Relaxed structures from a DFT study of these cases:
- Sn on Ga's site with added H near the interface of amorphous HfO2 on amorphous InGa3Zn2O8
- Sn on Ga's site near the interface of amorphous HfO2 on amorphous InGa3Zn2O8

They can include metastable forms and reference structures, such as a clean host or a free molecule. Learned potentials proposed many of the starting structures, and made any amorphous part.

A periodic cell (Ga29HHf40In10O160SnZn20, charge +2), relaxed in r2SCAN:
261
Lattice="11 0 0 0 11 0 0 0 25.96" pbc="T T T"
O 6.351 8.34 0.001
Ga 0.876 4.835 0.235
O 0.623 1.303 0.355
Ga 1.836 9.318 0.556
O 4.542 5.709 0.729
O 4.309 10.965 0.675
O 0.599 7.983 0.817
O 3.485 8.43 0.917
Zn 4.781 1.871 0.987
O 10.276 5.811 0.985
In 9.728 2.425 1.079
O 7.684 9.943 1.349
Zn 7.279 0.833 1.737
O 1.842 5.487 1.727
O 7.195 5.84 1.714
Zn 7.092 7.944 1.796
In 9.777 9.812 1.847
O 1.03 10.334 1.931
Ga 1.396 1.273 2.099
Zn 5.73 4.547 2.085
Ga 4.513 9.744 2.103
O 3.152 1.996 2.157
O 6.225 2.591 2.162
Ga 0.516 6.763 2.307
O 9.054 7.772 2.337
O 0.597 3.02 2.367
O 9.337 0.852 2.477
Ga 8.905 5.582 2.532
In 3.479 6.739 2.454
O 8.913 3.698 2.572
Zn 2.633 3.802 2.704
O 5.243 8.046 2.865
O 5.771 0.028 3
O 1.714 7.85 3.193
O 4.248 4.847 3.374
O 3.35 10.149 3.486
Zn 7.561 2.844 3.635
O 10.587 5.783 3.593
Zn 4.074 0.998 3.672
Ga 1.511 9.669 3.723
Ga 0.152 4.044 3.872
O 1.158 0.745 4.046
O 10.283 9.628 4.025
O 8.153 6.029 4.291
In 10.057 0.78 4.498
In 9.038 7.924 4.49
Ga 6.723 10.614 4.493
O 1.884 4.215 4.594
Ga 5.45 7.838 4.714
O 7.084 8.853 4.727
O 3.489 6.846 4.834
O 7.986 0.945 4.95
O 10.229 2.927 5.015
O 6.65 3.517 5.145
Ga 3.471 4.993 5.149
O 3.705 2.022 5.198
Ga 7.209 5.173 5.566
O 1.605 9.333 5.593
O 5.867 6.396 5.742
In 1.903 1.356 5.932
O 5.826 0.207 5.999
Ga 2.725 7.996 6.014
Zn 5.078 2.88 6.157
O 4.528 8.661 6.342
O 9.669 7.897 6.479
O 10.766 0.344 6.553
Zn 10.942 9.337 6.576
Ga 7.394 1.109 6.76
Ga 10.386 3.345 6.784
O 4.05 4.484 6.86
Ga 4.663 10.356 7.103
O 10.432 5.108 7.241
O 2.988 0.111 7.347
O 1.054 2.705 7.286
O 7.862 5.202 7.325
Zn 5.593 7.2 7.426
O 6.254 2.3 7.61
O 9.026 2.295 7.564
Ga 9.075 6.597 7.632
O 1.992 7.308 7.559
O 8.215 10.729 7.786
Zn 0.984 5.707 7.993
Ga 9.84 0.587 8.178
O 7.298 7.637 8.302
O 0.31 9.806 8.609
In 7.658 3.588 8.685
O 5.675 10.378 8.664
Ga 4.191 4.603 8.769
Ga 2.099 10.346 8.774
O 4.497 6.617 8.934
Ga 7.378 9.408 8.881
Zn 1.785 2.504 8.981
Zn 5.404 1.514 9.235
O 3.751 2.811 9.242
O 10.118 6.886 9.217
Ga 2.773 7.348 9.267
O 3.394 9.143 9.307
O 2.304 5.375 9.431
O 5.971 4.605 9.622
Ga 10.629 8.645 9.91
O 1.977 0.709 9.978
O 9.816 0.952 10.001
O 7.116 2.033 10.089
O 8.87 9.294 10.139
In 6.271 6.628 10.224
O 8.836 4.164 10.49
O 1.334 7.842 10.465
Ga 4.737 9.863 10.462
O 0.903 3.05 10.632
O 6.304 8.823 10.595
Ga 9.527 5.872 10.71
O 4.816 0.629 10.9
Ga 8.248 0.923 11.022
Zn 0.429 0.505 11.05
Ga 1.674 4.656 11.103
O 8.088 6.841 11.231
In 3.296 1.95 11.31
Zn 7.085 3.482 11.511
O 0.085 5.483 11.643
O 3.346 4.062 11.665
Ga 7.911 8.783 11.723
O 0.059 9.637 11.822
O 5.088 6.783 12.025
In 10.145 3.144 12.066
O 3.755 9.191 12.075
H 4.17 8.298 12.177
O 7.682 10.64 12.218
O 8.217 2.116 12.505
Sn 1.333 8.175 12.467
Ga 4.438 5.16 12.577
O 10.848 1.245 12.716
O 6.01 4.199 12.827
O 2.331 6.457 12.941
O 2.685 0.925 12.997
O 1.139 3.653 13.286
Zn 10.251 10.483 13.439
Zn 6.141 7.429 13.545
O 10.73 7.436 13.46
O 7.823 8.204 13.473
O 9.581 4.415 13.674
Hf 0.342 5.495 13.849
Zn 3.478 10.271 13.763
Hf 7.271 0.796 14.051
Hf 1.323 1.863 14.179
O 2.128 8.741 14.261
O 5.516 1.937 14.387
O 4.362 5.308 14.471
Zn 9.111 7.414 14.699
O 8.831 10.659 14.731
Hf 5.785 3.918 14.904
Hf 3.245 6.998 14.877
O 4.992 8.069 14.905
O 0.505 10.992 15.1
O 10.668 2.405 15.324
O 6.061 10.655 15.303
O 8.101 2.138 15.362
O 1.73 5.678 15.369
O 2.622 2.382 15.624
O 7.286 5.004 15.572
O 10.17 5.875 15.602
O 3.3 10.674 15.644
Hf 9.247 3.955 15.707
Hf 9.726 0.855 16.11
Hf 4.619 1.163 16.126
O 7.946 7.764 16.277
Hf 1.499 9.606 16.29
Hf 6.214 8.956 16.526
O 5.039 3.308 16.633
O 2.685 7.755 16.686
O 10.987 8.097 16.671
O 0.155 4.05 17.058
Hf 0.747 6.204 17.081
Hf 1.984 3.094 17.382
O 5.471 7.207 17.449
O 10.361 10.418 17.475
O 5.964 1.113 17.633
O 8.659 4.423 17.573
Hf 7.11 5.847 17.587
Hf 9.246 8.561 17.79
O 7.649 9.844 17.804
O 9.44 1.838 17.887
O 3.511 1.847 18.033
O 2.234 10.107 17.998
O 2.318 4.977 18.063
O 5.09 9.638 18.122
Hf 3.735 8.083 18.507
O 0.988 1.789 18.554
Hf 5.38 2.84 18.725
O 8.325 6.954 18.736
O 6.143 4.703 18.816
Hf 10.107 3.652 18.86
O 10.806 5.798 18.883
O 1.708 7.578 19.071
Hf 10.169 0.459 19.252
Hf 6.492 10.962 19.293
Hf 2.76 0.487 19.429
O 10.21 8.518 19.564
O 7.003 2.096 19.784
O 3.902 6.485 19.765
Hf 1.801 5.693 19.971
O 4.719 0.93 20.071
O 8.461 10.798 20.137
O 8.862 4.537 20.172
O 3.308 9.453 20.173
O 0.782 3.925 20.267
O 0.839 10.855 20.264
O 4.425 3.498 20.432
O 9.892 2.12 20.47
Hf 9.511 6.487 20.459
Hf 1.014 8.824 20.602
O 6.228 9.768 21.011
O 2.439 1.732 21.125
Hf 7.709 3.239 21.287
Hf 4.694 5.349 21.314
O 0.431 6.814 21.302
O 8.14 7.695 21.338
Hf 0.599 2.333 21.544
O 6.669 4.923 21.818
O 2.646 5.567 21.803
Hf 8.196 9.637 21.85
Hf 4.433 9.068 21.915
Hf 4.299 2.027 22.004
O 10.354 9.489 21.986
O 5.348 7.197 22.079
O 2.33 8.431 22.211
O 9.157 5.645 22.418
O 6.297 2.155 22.508
O 4.243 10.987 22.544
O 4.271 3.978 22.933
Hf 7.289 6.662 22.928
O 8.742 2.819 22.977
O 0.502 3.508 23.133
Hf 1.641 6.767 23.139
O 0.489 0.947 23.221
O 7.313 8.671 23.527
O 8.732 10.767 23.536
Hf 10.73 10.171 23.804
Hf 9.661 4.407 23.924
O 0.329 8.195 24.004
O 4.333 8.937 24.045
O 3.2 1.732 24.063
Hf 7.146 2.173 24.421
O 3.145 6.352 24.416
O 5.842 5.927 24.454
O 0.337 5.788 24.558
Hf 3.94 10.875 24.581
O 6.095 0.293 24.686
Hf 1.29 2.199 24.668
O 8.553 6.445 24.695
Hf 4.163 4.456 24.843
O 1.933 10.264 24.958
O 8.063 3.875 25.13
Hf 7.527 9.954 25.177
O 5.454 2.98 25.418
Hf 10.199 7.349 25.436
Hf 4.685 7.44 25.35
O 10.698 3.488 25.539
O 2.348 3.826 25.517
O 9.633 9.401 25.566
Zn 7.219 5.454 25.816
O 8.224 1.228 25.905

A periodic cell (Ga29HHf40In10O160SnZn20, charge +2), relaxed in r2SCAN:
261
Lattice="11 0 0 0 11 0 0 0 25.96" pbc="T T T"
O 6.355 8.362 -0.002
Ga 0.892 4.92 0.17
O 0.62 1.418 0.456
Ga 1.841 9.373 0.551
O 4.397 10.943 0.641
O 4.544 5.745 0.746
O 0.61 8.028 0.794
Zn 4.838 1.854 0.938
O 10.29 5.86 0.948
O 3.474 8.46 0.911
In 9.698 2.439 1.046
O 7.711 9.945 1.354
O 1.853 5.582 1.662
O 7.231 5.85 1.714
Zn 7.305 0.834 1.776
Zn 7.129 7.951 1.794
In 9.79 9.826 1.875
O 1.014 10.364 1.925
Zn 5.732 4.568 2.033
O 3.203 1.961 2.086
O 6.23 2.615 2.138
Ga 4.559 9.767 2.104
Ga 1.413 1.316 2.174
Zn 2.695 3.839 2.329
Ga 0.488 6.803 2.291
In 3.479 6.8 2.441
O 9.105 7.777 2.36
O 9.356 0.881 2.491
O 8.92 3.678 2.54
O 0.827 3.137 2.584
Ga 8.941 5.551 2.554
O 5.3 8.078 2.833
O 5.802 0.054 3.029
O 1.68 7.869 3.223
O 4.155 4.758 3.304
O 3.353 10.178 3.444
Zn 7.541 2.902 3.619
O 10.623 5.765 3.582
Zn 4.088 1.035 3.662
Ga 1.504 9.704 3.705
O 1.161 0.733 4.055
Ga 0.345 4.131 4.087
O 10.279 9.645 4.053
O 8.176 6.008 4.302
In 10.06 0.805 4.532
In 9.063 7.907 4.512
Ga 6.73 10.608 4.534
O 3.629 6.887 4.687
Ga 5.511 7.807 4.7
O 7.118 8.844 4.731
O 8.002 0.92 5.009
O 10.344 2.924 5.087
O 6.626 3.55 5.123
Ga 3.642 5.011 5.101
O 3.655 2.048 5.184
O 1.812 4.651 5.168
Ga 7.273 5.164 5.63
O 1.651 9.398 5.575
O 5.879 6.345 5.748
Ga 2.753 8.002 5.863
O 5.819 0.181 6.037
In 1.926 1.203 5.98
Zn 5.097 2.808 6.157
O 4.54 8.63 6.292
O 9.768 7.78 6.47
O 10.759 0.301 6.583
Zn 10.971 9.286 6.559
Ga 7.436 1.031 6.828
O 4.107 4.463 6.85
Ga 10.46 3.176 6.908
Zn 1.579 5.173 7.091
Ga 4.658 10.28 7.119
O 1.182 2.6 7.346
O 10.68 4.938 7.314
O 8.04 5.142 7.332
O 2.024 7.158 7.303
O 2.996 0.043 7.403
Zn 5.469 7.138 7.438
O 6.298 2.268 7.6
Ga 9.484 6.334 7.569
O 9.065 2.192 7.661
O 8.209 10.637 7.858
Ga 9.861 0.444 8.277
O 7.045 7.599 8.413
O 0.235 9.748 8.613
In 7.668 3.541 8.728
O 5.634 10.321 8.688
Ga 4.199 4.531 8.789
Ga 2.058 10.246 8.814
O 4.405 6.508 8.975
Ga 7.323 9.318 8.964
Zn 1.917 2.267 9.069
O 2.236 5.201 9.05
Ga 2.623 7.19 9.076
Zn 5.432 1.371 9.198
O 3.345 9.002 9.239
O 3.856 2.716 9.28
O 9.953 6.861 9.291
O 5.982 4.54 9.645
Ga 10.533 8.593 9.941
O 2.023 0.569 10.039
O 9.809 0.842 10.114
O 7.109 1.919 10.092
In 6.23 6.604 10.23
O 8.774 9.226 10.235
O 0.607 2.975 10.409
O 1.279 7.721 10.37
Ga 4.654 9.78 10.439
O 8.693 4.12 10.574
Ga 1.414 4.598 10.606
O 6.238 8.811 10.726
Ga 9.419 5.826 10.762
O 4.896 0.517 10.937
Zn 0.507 0.524 11.141
Ga 8.197 0.803 11.052
O 3.011 4.176 11.404
O 8.006 6.769 11.376
In 3.83 2.197 11.494
Zn 6.862 3.381 11.556
O 0.057 5.398 11.57
O 0.08 9.598 11.762
Ga 7.794 8.679 11.872
In 10.092 3.015 11.957
O 3.696 9.039 12.029
O 5.223 6.519 12.105
H 4.218 8.219 12.205
Sn 1.353 8.125 12.372
O 7.904 10.558 12.392
O 8.101 2.068 12.526
Ga 4.1 5.134 12.471
O 5.23 3.502 12.605
O 2.905 0.982 12.893
O 10.922 1.257 12.857
O 2.353 6.449 12.892
O 10.764 7.372 13.379
Zn 10.15 10.421 13.389
O 1.196 3.534 13.476
O 9.604 4.308 13.524
O 7.719 8.093 13.626
Zn 3.453 10.25 13.607
Hf 0.361 5.378 13.747
Zn 6.385 6.682 13.747
Hf 7.411 0.817 14.142
Hf 1.593 1.751 14.182
O 2.145 8.732 14.192
O 4.132 5.274 14.333
Zn 9.252 7.57 14.701
O 6.883 4.925 14.773
Hf 3.198 7.017 14.821
O 5.761 1.863 14.872
O 5.071 7.779 14.894
O 0.379 10.735 14.938
O 8.828 10.666 14.921
Hf 5.078 3.722 15.126
O 6.043 10.464 15.133
O 8.564 2.201 15.265
O 1.66 5.716 15.318
Hf 8.654 4.251 15.358
O 10.056 5.818 15.445
O 3.011 10.903 15.408
O 3.195 2.771 15.477
O 0.681 1.94 15.98
Hf 9.951 0.909 16.138
Hf 1.422 9.54 16.211
Hf 4.708 0.617 16.283
O 7.988 7.687 16.3
Hf 6.237 8.77 16.308
O 2.645 7.816 16.627
O 10.859 8.076 16.615
O 0.034 4.07 17.019
O 5.44 4.055 17.044
Hf 0.558 6.111 16.958
Hf 1.912 3.04 17.206
O 8.348 4.516 17.339
O 4.804 9.832 17.433
O 10.235 10.429 17.533
O 5.458 7.3 17.596
O 6.063 1.24 17.68
Hf 9.112 8.561 17.829
O 3.551 1.867 17.9
O 9.493 1.878 17.904
Hf 6.821 5.773 17.941
O 7.454 9.746 17.903
O 2.172 10.191 17.9
O 2.18 4.947 17.977
Hf 3.647 8.217 18.424
O 1.078 1.859 18.689
Hf 5.328 2.884 18.811
Hf 10.04 3.717 18.77
O 10.711 5.87 18.824
O 8.163 6.971 18.832
O 1.672 7.684 19.072
Hf 6.603 0.107 19.333
Hf 10.206 0.538 19.284
Hf 2.733 0.559 19.372
O 6.032 4.855 19.45
O 10.114 8.481 19.593
O 3.828 6.539 19.656
O 7.009 2.199 19.83
Hf 1.788 5.757 19.869
O 4.736 1.005 20.01
O 8.732 4.581 20.012
O 3.508 9.546 20.03
O 0.86 10.816 20.221
O 8.497 10.878 20.161
O 0.668 4.041 20.26
O 4.216 3.476 20.419
Hf 9.47 6.482 20.441
O 9.885 2.196 20.488
Hf 0.892 8.821 20.598
O 6.26 9.823 20.96
O 2.408 1.69 21.162
Hf 4.727 5.37 21.163
Hf 7.738 3.341 21.344
O 0.393 6.823 21.3
O 8.178 7.706 21.418
Hf 0.617 2.457 21.517
O 2.654 5.613 21.707
Hf 4.449 9.097 21.851
Hf 8.18 9.66 21.868
Hf 4.272 2.065 22.011
O 6.629 4.926 21.972
O 5.35 7.22 22.008
O 10.328 9.531 21.984
O 2.36 8.463 22.084
O 9.107 5.515 22.337
O 4.263 0.006 22.519
O 6.292 2.198 22.495
O 4.251 4.013 22.892
Hf 7.255 6.67 22.932
O 8.751 2.816 23.016
Hf 1.69 6.799 23.065
O 0.454 1.007 23.248
O 0.541 3.549 23.162
O 7.259 8.719 23.523
O 8.717 10.798 23.535
Hf 10.721 10.222 23.794
Hf 9.669 4.429 23.932
O 0.398 8.258 23.977
O 4.301 8.947 24.019
O 3.213 1.762 24.055
Hf 7.151 2.193 24.407
O 3.159 6.369 24.386
O 0.357 5.836 24.496
O 5.844 5.967 24.482
O 6.103 0.324 24.649
O 8.597 6.459 24.632
Hf 3.964 10.891 24.553
Hf 1.304 2.208 24.693
Hf 4.181 4.489 24.786
O 1.931 10.376 24.983
O 8.091 3.887 25.161
Hf 7.524 9.981 25.18
O 5.468 3.016 25.39
Hf 10.239 7.4 25.389
Hf 4.677 7.479 25.355
O 9.634 9.422 25.535
O 10.724 3.534 25.553
O 2.378 3.853 25.55
Zn 7.262 5.492 25.809
O 8.211 1.229 25.909

A periodic cell (Ga29HHf40In10O160SnZn20, charge +2), relaxed in r2SCAN:
261
Lattice="11 0 0 0 11 0 0 0 25.96" pbc="T T T"
O 6.356 8.371 0.004
Ga 0.889 4.918 0.182
O 0.612 1.411 0.449
Ga 1.841 9.376 0.559
O 4.386 10.947 0.643
O 4.551 5.744 0.754
O 0.592 8.049 0.82
O 3.47 8.459 0.914
Zn 4.85 1.852 0.952
In 9.695 2.445 1.041
O 10.297 5.865 0.957
O 7.718 9.954 1.359
O 1.86 5.594 1.661
O 7.235 5.854 1.727
Zn 7.313 0.843 1.772
Zn 7.137 7.959 1.792
In 9.794 9.831 1.876
O 1.024 10.376 1.933
Zn 5.75 4.562 2.044
O 3.202 1.961 2.077
O 6.253 2.616 2.148
Ga 4.553 9.772 2.101
Ga 1.412 1.323 2.165
Zn 2.701 3.84 2.302
Ga 0.506 6.817 2.3
In 3.492 6.795 2.439
O 9.099 7.781 2.367
O 9.368 0.891 2.487
O 8.942 3.696 2.536
O 0.827 3.145 2.56
Ga 8.952 5.572 2.559
O 5.304 8.09 2.815
O 5.794 0.064 3.006
O 1.7 7.882 3.234
O 4.163 4.739 3.285
O 3.359 10.184 3.454
Zn 7.582 2.905 3.626
O 10.639 5.784 3.583
Zn 4.084 1.041 3.66
Ga 1.506 9.724 3.709
O 1.165 0.761 4.058
Ga 0.331 4.134 4.056
O 10.273 9.662 4.05
O 8.219 6.008 4.322
In 10.068 0.819 4.533
In 9.06 7.926 4.522
Ga 6.731 10.63 4.506
O 3.647 6.863 4.668
Ga 5.516 7.831 4.672
O 7.122 8.873 4.716
O 8 0.956 4.964
O 10.314 2.96 5.079
O 1.805 4.639 5.138
Ga 3.639 4.981 5.076
O 3.661 2.099 5.152
O 6.702 3.546 5.154
O 1.626 9.393 5.564
Ga 7.302 5.181 5.652
O 5.933 6.389 5.71
Ga 2.738 7.997 5.802
O 5.802 0.224 5.991
In 1.924 1.3 5.97
Zn 5.128 2.817 6.129
O 4.524 8.654 6.235
O 9.718 7.839 6.502
O 10.767 0.325 6.593
Zn 10.967 9.305 6.572
Ga 7.424 1.103 6.767
O 4.206 4.474 6.78
Ga 10.423 3.265 6.897
Zn 1.535 5.196 7.023
Ga 4.623 10.311 7.054
O 1.999 7.174 7.245
O 2.963 0.061 7.344
O 1.132 2.662 7.313
O 10.633 5.026 7.333
O 8.007 5.201 7.392
Zn 5.485 7.172 7.374
O 6.288 2.275 7.606
Ga 9.441 6.416 7.625
O 9.047 2.256 7.653
O 8.208 10.702 7.769
Ga 9.84 0.535 8.246
O 7.064 7.674 8.368
O 0.161 9.731 8.639
O 5.583 10.294 8.632
Ga 4.179 4.504 8.725
In 7.624 3.552 8.759
O 2.302 5.064 8.84
Ga 7.24 9.427 8.801
Ga 1.988 10.323 8.757
O 4.438 6.537 8.882
Ga 2.68 7.171 8.978
Zn 1.853 2.479 9.081
Zn 5.404 1.307 9.171
O 3.862 2.679 9.21
O 3.187 9.024 9.228
O 9.926 7.008 9.375
O 5.933 4.559 9.613
O 1.908 0.688 9.93
Ga 10.218 8.787 9.965
O 9.78 0.861 10.108
O 7.055 1.914 10.111
In 6.228 6.601 10.113
O 8.483 9.44 10.245
O 0.57 3.26 10.327
Ga 1.411 4.945 10.54
O 1.615 7.027 10.486
O 8.608 4.185 10.613
Ga 4.402 9.712 10.567
Ga 9.356 5.89 10.821
O 4.77 0.47 10.857
O 5.917 8.656 10.851
Ga 8.138 0.754 11.041
Zn 0.491 0.501 11.108
O 3.022 4.275 11.238
O 7.924 6.871 11.313
In 3.802 2.236 11.387
Zn 6.861 3.335 11.611
O 0.087 9.452 11.574
O 10.922 5.399 11.658
In 10.139 3.055 11.889
Ga 7.505 8.73 11.906
O 3.277 9.131 11.998
O 5.216 6.425 12.142
H 4.805 7.309 12.13
Sn 1.532 8.054 12.279
O 7.527 10.592 12.365
O 8.178 2.038 12.505
O 5.184 3.505 12.582
Ga 3.942 5.065 12.556
O 0.012 1.242 12.817
O 2.957 1.088 12.889
O 2.413 6.355 12.999
O 1.332 3.633 13.393
O 10.878 7.428 13.389
Zn 10.359 10.364 13.392
O 9.721 4.171 13.627
O 7.7 8.05 13.619
Zn 3.314 10.269 13.55
Hf 0.369 5.412 13.778
Zn 6.459 6.593 13.942
Hf 7.418 0.784 14.121
Hf 1.673 1.9 14.141
O 2.158 8.623 14.289
O 4.226 5.256 14.386
Zn 9.297 7.612 14.66
O 6.956 4.841 14.793
O 8.928 10.652 14.756
O 5.745 1.808 14.861
Hf 3.231 6.98 14.905
O 5.125 7.726 14.945
O 0.435 10.667 14.979
Hf 5.115 3.673 15.168
O 6.166 10.431 15.235
O 8.559 2.146 15.299
Hf 8.74 4.19 15.421
O 1.684 5.661 15.368
O 10.062 5.85 15.445
O 3.091 10.841 15.39
O 3.188 2.81 15.474
O 0.675 1.956 15.911
Hf 9.989 0.866 16.099
Hf 1.492 9.475 16.201
Hf 4.759 0.533 16.298
O 8.056 7.71 16.276
Hf 6.28 8.723 16.37
O 2.686 7.736 16.712
O 10.915 8.061 16.663
O 0.007 4.06 17.007
Hf 0.575 6.096 16.983
O 5.472 4.029 17.08
Hf 1.901 3.022 17.204
O 8.369 4.477 17.392
O 4.837 9.785 17.49
O 10.187 10.41 17.526
O 5.503 7.244 17.649
O 6.074 1.215 17.702
Hf 9.149 8.534 17.846
O 3.555 1.852 17.888
O 9.527 1.864 17.879
O 7.469 9.694 17.949
O 2.204 10.173 17.896
O 2.172 4.901 18.008
Hf 6.836 5.71 18.014
Hf 3.678 8.168 18.479
O 1.081 1.834 18.667
Hf 5.314 2.838 18.836
Hf 10.035 3.699 18.783
O 10.727 5.842 18.849
O 8.188 6.94 18.835
O 1.696 7.654 19.116
Hf 6.606 0.07 19.345
Hf 10.202 0.524 19.265
Hf 2.73 0.54 19.363
O 6.056 4.788 19.516
O 10.136 8.456 19.615
O 3.845 6.484 19.678
O 7.004 2.161 19.847
Hf 1.792 5.722 19.899
O 4.723 0.983 20.014
O 8.743 4.568 20.047
O 3.5 9.52 20.061
O 0.855 10.797 20.205
O 8.504 10.858 20.168
O 0.671 4.011 20.281
O 4.199 3.455 20.441
O 9.884 2.174 20.476
Hf 9.485 6.475 20.463
Hf 0.914 8.809 20.617
O 6.26 9.81 20.981
O 2.394 1.667 21.166
Hf 4.727 5.341 21.209
Hf 7.713 3.327 21.344
O 0.404 6.806 21.323
O 8.172 7.7 21.417
Hf 0.602 2.427 21.529
O 2.657 5.599 21.738
Hf 4.453 9.086 21.874
Hf 8.191 9.652 21.875
Hf 4.252 2.049 22.026
O 6.635 4.915 22.016
O 5.349 7.206 22.023
O 10.339 9.516 22
O 2.364 8.456 22.116
O 9.118 5.541 22.363
O 6.276 2.188 22.505
O 4.261 10.998 22.531
O 4.25 4.001 22.916
Hf 7.263 6.671 22.946
O 8.745 2.818 23.008
Hf 1.689 6.791 23.087
O 0.535 3.539 23.168
O 0.452 1 23.258
O 7.264 8.717 23.531
O 8.723 10.794 23.539
Hf 10.726 10.213 23.808
Hf 9.671 4.423 23.932
O 0.403 8.252 24
O 4.304 8.944 24.033
O 3.207 1.757 24.059
Hf 7.145 2.193 24.409
O 3.161 6.364 24.406
O 0.355 5.832 24.509
O 5.847 5.965 24.497
Hf 3.959 10.888 24.563
O 6.101 0.325 24.659
Hf 1.301 2.21 24.697
O 8.591 6.464 24.655
Hf 4.183 4.49 24.808
O 1.927 10.37 24.987
O 8.094 3.883 25.165
Hf 7.528 9.985 25.184
O 5.471 3.015 25.404
Hf 10.235 7.395 25.404
Hf 4.684 7.477 25.365
O 9.634 9.422 25.543
O 10.726 3.536 25.557
O 2.38 3.847 25.572
Zn 7.265 5.484 25.822
O 8.214 1.229 25.904
